Relaxed structures: P63/mcm Sc5Si3(10-10) on Pnma SrSnO3(001)

1 cell of Sc5Si3(10-10) on 1 of SrSnO3(001), with [0001] along [100]; the film is strained by +2.5% and −1.8% in the plane and −0.2% along its normal. The learned potential PET-MAD placed the film on the substrate, for up to three pairs of terminations. DFT then relaxed up to 6 Å on each side of the interface, with the rest of the substrate held and the rest of the film rigid, and the same atoms of each slab alone.

The interface (42 O, 20 Sc, 12 Si, 14 Sn and 14 Sr atoms), relaxed in r2SCAN+rVV10:
102
Lattice="5.7189 0 0 0 8.081 0 0 0 46.08" pbc="T T F"
O 1.72 4.113 6.574
O 1.72 8.008 6.574
O 5.391 2.02 7.151
Sr 2.829 2.022 7.291
Sr 2.865 6.062 7.494
Sn 0.104 0.051 7.659
Sn 0.104 3.989 7.658
O 5.427 6.061 7.75
O 4.044 0.218 8.712
O 4.045 3.822 8.713
O 1.123 0.256 9.38
O 1.123 3.783 9.38
O 2.738 6.06 10.025
Sn 2.858 -0.001 10.42
Sn 2.857 4.04 10.42
Sr 5.521 2.021 10.473
Sr 0.133 6.061 10.471
O 2.976 2.02 10.807
O 4.475 4.323 11.678
O 4.475 7.799 11.678
O 1.615 4.323 12.053
O 1.615 7.799 12.053
O 0.071 2.02 12.915
Sn 0 0 13.295
Sr 2.712 2.02 13.324
Sn 0 4.04 13.295
Sr 3.007 6.061 13.266
O 5.648 6.061 13.676
O 4.103 0.282 14.537
O 4.103 3.758 14.537
O 1.244 0.282 14.912
O 1.244 3.758 14.912
O 2.789 6.061 15.774
Sr 5.571 2.02 16.125
Sn 2.859 0 16.154
Sn 2.859 4.04 16.154
Sr 0.148 6.061 16.183
O 2.93 2.02 16.535
O 4.475 4.323 17.396
O 4.475 7.799 17.396
O 1.615 4.323 17.771
O 1.615 7.799 17.771
O 0.071 2.02 18.633
Sn 0 0 19.013
Sr 2.712 2.02 19.042
Sn 0 4.04 19.013
Sr 3.007 6.061 18.984
O 5.648 6.061 19.394
O 4.103 0.282 20.256
O 4.103 3.758 20.256
O 1.233 3.763 20.649
O 1.221 0.263 20.679
O 2.796 6.06 21.488
Sr 5.559 2.022 21.807
Sn 2.861 4.048 21.875
Sr 0.14 6.033 21.853
Sn 2.864 8.068 21.874
O 2.952 2.021 22.268
O 4.479 7.781 23.127
O 4.431 4.353 23.228
O 1.587 4.391 23.465
O 1.707 7.785 23.594
O 0.13 2.019 24.313
Sr 2.763 1.985 24.709
Sr 3.049 5.994 24.738
Sn 0.062 4.02 24.804
Sn 0.011 8.069 24.755
O 2.877 3.928 26.192
O 4.06 1.001 26.863
O 1.655 6.914 26.892
Sc 1.593 4.938 27.527
Sc 4.106 2.955 27.559
Sc 5.714 7.964 27.84
Sc 2.858 7.992 28.145
Si 1.332 2.33 28.591
Si 4.367 5.582 28.604
Si 4.345 1.505 30.062
Si 1.367 6.402 30.06
Sc 2.849 3.954 30.367
Sc 5.712 3.96 30.423
Sc 1.4 0.858 31.017
Sc 4.301 7.047 31.022
Sc 4.282 1.894 32.697
Si 1.42 3.065 32.698
Si 4.283 4.839 32.697
Sc 1.421 6.01 32.698
Sc 1.421 0.887 34.352
Sc 4.282 7.014 34.352
Sc 2.853 3.951 34.961
Sc 5.712 3.954 34.962
Si 4.284 1.504 35.335
Si 1.426 6.399 35.339
Si 1.423 2.392 36.883
Si 4.282 5.513 36.889
Sc 2.852 7.995 37.191
Sc 5.712 7.991 37.19
Sc 4.282 2.961 37.79
Sc 1.423 4.944 37.791
Si 4.284 0.922 39.38
Si 1.415 6.984 39.383
Sc 1.427 1.607 39.509
Sc 4.274 6.304 39.513

The strained slab of P63/mcm Sc5Si3(10-10) alone (20 Sc and 12 Si atoms), relaxed in r2SCAN+rVV10:
32
Lattice="5.7189 0 0 0 8.081 0 0 0 25.6" pbc="T T F"
Sc 4.304 2.879 6.893
Sc 1.444 5.018 6.892
Sc 0.016 7.99 7.402
Sc 2.875 7.988 7.401
Si 1.447 2.399 7.549
Si 4.306 5.499 7.549
Si 4.303 1.479 9.239
Si 1.444 6.418 9.239
Sc 0.016 3.947 9.575
Sc 2.875 3.95 9.576
Sc 1.445 0.886 10.207
Sc 4.305 7.011 10.208
Sc 4.305 1.89 11.872
Si 1.444 3.062 11.872
Si 4.307 4.835 11.872
Sc 1.444 6.007 11.872
Sc 1.444 0.884 13.527
Sc 4.305 7.011 13.527
Sc 2.876 3.947 14.135
Sc 0.016 3.951 14.137
Si 4.307 1.5 14.51
Si 1.449 6.396 14.514
Si 1.447 2.388 16.057
Si 4.305 5.51 16.064
Sc 0.016 7.987 16.365
Sc 2.875 7.992 16.366
Sc 4.306 2.958 16.965
Sc 1.446 4.941 16.965
Si 4.307 0.918 18.554
Si 1.438 6.98 18.558
Sc 1.45 1.604 18.684
Sc 4.298 6.3 18.687

The interface (42 O, 20 Sc, 12 Si, 14 Sn and 14 Sr atoms), relaxed in r2SCAN+rVV10:
102
Lattice="5.7189 0 0 0 8.081 0 0 0 48" pbc="T T F"
O 3.877 4.15 7.452
O 1.741 7.946 7.554
O 0.167 2.074 8.218
Sr 2.769 2.086 8.35
Sr 2.857 6.077 8.545
Sn 5.439 4.011 8.642
Sn 0.165 0.056 8.682
O 5.6 6.061 8.888
O 4.072 0.272 9.663
O 1.373 3.887 9.952
O 4.222 3.526 10.127
O 1.148 0.187 10.424
O 2.856 6.059 11.073
Sn 2.881 0.006 11.456
Sr 5.653 2.052 11.49
Sn 2.849 4.03 11.47
Sr 0.142 6.07 11.498
O 2.812 2.007 11.881
O 4.475 4.323 12.716
O 4.475 7.799 12.716
O 1.615 4.323 13.091
O 1.615 7.799 13.091
O 0.071 2.02 13.953
Sn 0 0 14.333
Sn 0 4.04 14.333
Sr 3.007 6.061 14.304
Sr 2.712 2.02 14.362
O 5.648 6.061 14.713
O 4.103 0.282 15.575
O 4.103 3.758 15.575
O 1.244 0.282 15.95
O 1.244 3.758 15.95
O 2.789 6.061 16.812
Sn 2.859 0 17.192
Sr 5.571 2.02 17.163
Sn 2.859 4.04 17.192
Sr 0.148 6.061 17.221
O 2.93 2.02 17.573
O 4.475 4.323 18.434
O 4.475 7.799 18.434
O 1.615 4.323 18.809
O 1.615 7.799 18.809
O 0.071 2.02 19.671
Sr 3.007 6.061 20.022
Sn 0 0 20.051
Sr 2.712 2.02 20.08
Sn 0 4.04 20.051
O 5.648 6.061 20.432
O 4.103 0.282 21.293
O 4.103 3.758 21.293
O 1.22 0.262 21.718
O 1.232 3.762 21.687
O 2.795 6.06 22.525
Sr 5.557 2.022 22.843
Sn 2.859 4.048 22.913
Sr 0.137 6.031 22.89
Sn 2.862 8.067 22.912
O 2.95 2.02 23.305
O 4.479 7.781 24.161
O 4.426 4.352 24.268
O 1.582 4.393 24.502
O 1.707 7.783 24.635
O 0.131 2.018 25.35
Sr 2.76 1.982 25.744
Sn 0.059 4.018 25.842
Sr 3.045 5.99 25.783
Sn 0.007 8.067 25.791
O 2.852 3.926 27.232
O 4.037 1 27.903
O 1.63 6.914 27.932
Sc 4.078 2.954 28.6
Sc 1.564 4.938 28.565
Sc 5.687 7.966 28.878
Sc 2.832 7.991 29.186
Si 1.306 2.331 29.631
Si 4.342 5.583 29.643
Si 4.314 1.504 31.103
Si 1.335 6.402 31.099
Sc 2.821 3.956 31.407
Sc 5.683 3.958 31.462
Sc 1.371 0.858 32.056
Sc 4.272 7.046 32.062
Sc 4.253 1.893 33.737
Si 1.391 3.065 33.737
Si 4.254 4.839 33.737
Sc 1.392 6.01 33.737
Sc 1.392 0.887 35.392
Sc 4.252 7.014 35.392
Sc 2.824 3.95 36
Sc 5.683 3.954 36.002
Si 4.255 1.503 36.375
Si 1.397 6.399 36.379
Si 1.394 2.391 37.922
Si 4.253 5.513 37.929
Sc 2.823 7.995 38.231
Sc 5.683 7.991 38.23
Sc 4.253 2.961 38.83
Sc 1.394 4.944 38.83
Si 4.255 0.921 40.419
Si 1.385 6.984 40.423
Sc 1.398 1.607 40.549
Sc 4.245 6.304 40.553

The interface (42 O, 20 Sc, 12 Si, 14 Sn and 14 Sr atoms), relaxed in r2SCAN+rVV10:
102
Lattice="5.7189 0 0 0 8.081 0 0 0 46.08" pbc="T T F"
O 1.72 4.113 6.598
O 1.72 8.008 6.599
O 5.391 2.02 7.176
Sr 2.829 2.022 7.315
Sr 2.865 6.062 7.518
Sn 0.104 0.051 7.683
Sn 0.104 3.989 7.683
O 5.427 6.061 7.775
O 4.044 0.218 8.737
O 4.045 3.822 8.737
O 1.123 0.256 9.405
O 1.123 3.783 9.404
O 2.738 6.06 10.05
Sn 2.858 -0.001 10.445
Sn 2.857 4.04 10.445
Sr 5.521 2.021 10.498
Sr 0.133 6.061 10.495
O 2.976 2.02 10.832
O 4.475 4.323 11.703
O 4.475 7.799 11.703
O 1.615 4.323 12.078
O 1.615 7.799 12.078
O 0.071 2.02 12.939
Sn 0 0 13.32
Sr 2.712 2.02 13.349
Sn 0 4.04 13.32
Sr 3.007 6.061 13.291
O 5.648 6.061 13.7
O 4.103 0.282 14.562
O 4.103 3.758 14.562
O 1.244 0.282 14.937
O 1.244 3.758 14.937
O 2.789 6.061 15.798
Sr 5.571 2.02 16.15
Sn 2.859 0 16.179
Sn 2.859 4.04 16.179
Sr 0.148 6.061 16.208
O 2.93 2.02 16.559
O 4.475 4.323 17.421
O 4.475 7.799 17.421
O 1.615 4.323 17.796
O 1.615 7.799 17.796
O 0.071 2.02 18.657
Sn 0 0 19.038
Sn 0 4.04 19.038
Sr 3.007 6.061 19.009
Sr 2.712 2.02 19.067
O 5.648 6.061 19.418
O 4.103 0.282 20.28
O 4.103 3.758 20.28
O 1.228 0.276 20.672
O 1.233 3.765 20.662
O 2.72 6.062 21.524
Sr 5.555 2.025 21.818
Sn 2.857 0.001 21.892
Sn 2.857 4.047 21.901
Sr 0.116 6.037 21.896
O 2.942 2.027 22.25
O 4.435 7.727 23.152
O 4.399 4.413 23.255
O 1.598 4.262 23.527
O 1.664 7.898 23.579
O 5.397 2.03 24.259
Sr 2.861 2.038 24.742
Sr 2.956 6.028 24.678
Sn 5.718 0.077 24.788
Sn 0.026 3.966 24.883
O 3.288 3.869 26.549
O 3.841 0.625 26.766
O 1.479 6.294 26.787
Si 1.011 1.766 27.494
Si 4.174 5.029 27.513
Sc 5.497 7.409 27.495
Sc 1.348 4.529 27.801
Sc 2.631 7.516 27.878
Sc 3.984 2.276 28.015
Sc 1.13 1.317 30.047
Si 1.101 6.488 30.05
Si 4.107 0.246 30.082
Sc 4.084 5.445 30.063
Sc 4.024 2.365 31.739
Sc 1.173 4.374 31.73
Sc 2.596 7.393 32.274
Sc 5.458 7.412 32.348
Si 1.172 1.78 32.712
Si 4.028 4.95 32.706
Si 4.03 0.91 34.163
Si 1.167 5.821 34.158
Sc 2.598 3.368 34.569
Sc 5.458 3.365 34.571
Sc 1.171 0.293 35.163
Sc 4.027 6.439 35.161
Sc 4.028 1.305 36.824
Si 1.167 2.428 36.819
Si 4.027 4.301 36.818
Sc 1.167 5.428 36.823
Sc 1.165 0.274 38.628
Sc 4.024 6.452 38.625
Sc 2.598 3.365 39.018
Sc 5.457 3.369 39.016
Si 4.032 1.038 39.471
Si 1.173 5.691 39.472

The strained slab of P63/mcm Sc5Si3(10-10) alone (20 Sc and 12 Si atoms), relaxed in r2SCAN+rVV10:
32
Lattice="5.7189 0 0 0 8.081 0 0 0 25.6" pbc="T T F"
Si 1.167 1.646 6.757
Si 4.027 5.117 6.756
Sc 2.597 7.422 7.242
Sc 5.456 7.422 7.243
Sc 4.026 2.436 7.611
Sc 1.166 4.326 7.611
Si 4.026 0.27 9.408
Sc 1.167 1.437 9.402
Sc 4.026 5.325 9.4
Si 1.167 6.492 9.407
Sc 1.167 4.35 11.049
Sc 4.027 2.412 11.05
Sc 2.597 7.421 11.636
Sc 5.456 7.422 11.635
Si 1.17 1.796 12.078
Si 4.026 4.966 12.072
Si 4.028 0.926 13.529
Si 1.165 5.836 13.523
Sc 2.596 3.384 13.935
Sc 5.456 3.381 13.937
Sc 1.168 0.309 14.528
Sc 4.024 6.455 14.527
Sc 4.026 1.321 16.19
Si 1.165 2.443 16.185
Si 4.025 4.317 16.184
Sc 1.165 5.444 16.189
Sc 1.163 0.289 17.993
Sc 4.022 6.468 17.991
Sc 2.595 3.381 18.384
Sc 5.454 3.384 18.381
Si 4.03 1.054 18.837
Si 1.171 5.707 18.838
